Relaxed surfaces of BiSc4Se3 (Pmmm)

Miller indices refer to the conventional cell with roughly a = 3.9 Å, b = 5.6 Å, c = 7.9 Å. A slab's termination, or an adsorbate's site, needn't be the most stable one. Unless it was free, the lattice is the bulk crystal's, which may come from another functional.

A (102) slab (4 Bi, 16 Sc and 12 Se atoms), relaxed in PBEsol:
32
Lattice="5.56 0 0 0 11.0759 0 0 0 23.4769" pbc="T T F"
Bi 0 5.623 7.003
Se 0 0.047 7.326
Se 2.78 2.777 7.487
Se 2.78 8.421 7.455
Sc 0 2.743 7.71
Sc 2.78 0.014 7.889
Sc 2.78 5.71 7.857
Sc 0 8.453 7.887
Sc 0 11.001 10.038
Sc 0 5.759 10.11
Sc 2.78 2.825 10.208
Sc 2.78 8.421 10.181
Se 2.78 0.069 10.481
Bi 0 2.842 10.514
Se 2.78 5.646 10.485
Se 0 8.386 10.538
Se 0 5.64 12.939
Bi 0 0.108 12.963
Se 2.78 2.882 12.996
Se 2.78 8.381 12.992
Sc 2.78 0.126 13.269
Sc 2.78 5.606 13.296
Sc 0 3.026 13.439
Sc 0 8.268 13.367
Sc 2.78 2.937 15.588
Sc 0 5.574 15.59
Sc 2.78 8.316 15.62
Sc 0 0.208 15.767
Se 2.78 0.174 15.99
Se 2.78 5.605 16.022
Se 0 2.904 16.15
Bi 0 8.404 16.474

A (010) slab (3 Bi, 12 Sc and 9 Se atoms), relaxed in PBEsol with the first 8 atoms held:
24
Lattice="3.8975 0 0 0 7.8685 0 0 0 28.8" pbc="T T F"
Bi 0 0 13.01
Sc 1.949 2.159 13.01
Se 0 3.934 13.01
Sc 1.949 5.709 13.01
Sc 0 0 15.79
Se 1.949 1.986 15.79
Sc 0 3.934 15.79
Se 1.949 5.882 15.79
Bi 0 0 7.016
Se 0 3.934 7.463
Sc 1.949 2.069 7.778
Sc 1.949 5.799 7.778
Sc 0 0 10.075
Sc 0 3.934 10.234
Se 1.949 1.973 10.355
Se 1.949 5.896 10.355
Se 0 3.934 18.443
Bi 0 0 18.578
Sc 1.949 2.175 18.633
Sc 1.949 5.693 18.633
Sc 0 3.934 21.032
Sc 0 0 21.309
Se 1.949 1.989 21.472
Se 1.949 5.879 21.472

A (001) slab (4 Bi, 16 Sc and 12 Se atoms), relaxed in PBEsol:
32
Lattice="5.56 0 0 0 7.795 0 0 0 30.637" pbc="T T F"
Bi 0 0 7.128
Sc 2.78 0 7.983
Se 2.78 2.039 9.526
Se 2.78 5.756 9.526
Sc 0 1.711 9.584
Sc 0 6.084 9.584
Se 0 3.898 11.191
Sc 2.78 0 11.409
Se 0 0 11.503
Sc 2.78 3.898 11.463
Sc 0 2.043 13.134
Sc 0 5.752 13.134
Se 2.78 1.955 13.359
Se 2.78 5.84 13.359
Bi 0 0 15.263
Sc 2.78 0 15.301
Sc 2.78 3.898 15.336
Bi 0 3.898 15.374
Se 2.78 1.943 17.277
Se 2.78 5.852 17.277
Sc 0 1.854 17.503
Sc 0 5.941 17.503
Se 0 3.898 19.134
Sc 2.78 0 19.174
Sc 2.78 3.898 19.228
Se 0 0 19.446
Se 2.78 1.859 21.111
Sc 0 2.187 21.053
Sc 0 5.608 21.053
Se 2.78 5.936 21.111
Sc 2.78 3.898 22.654
Bi 0 3.898 23.509
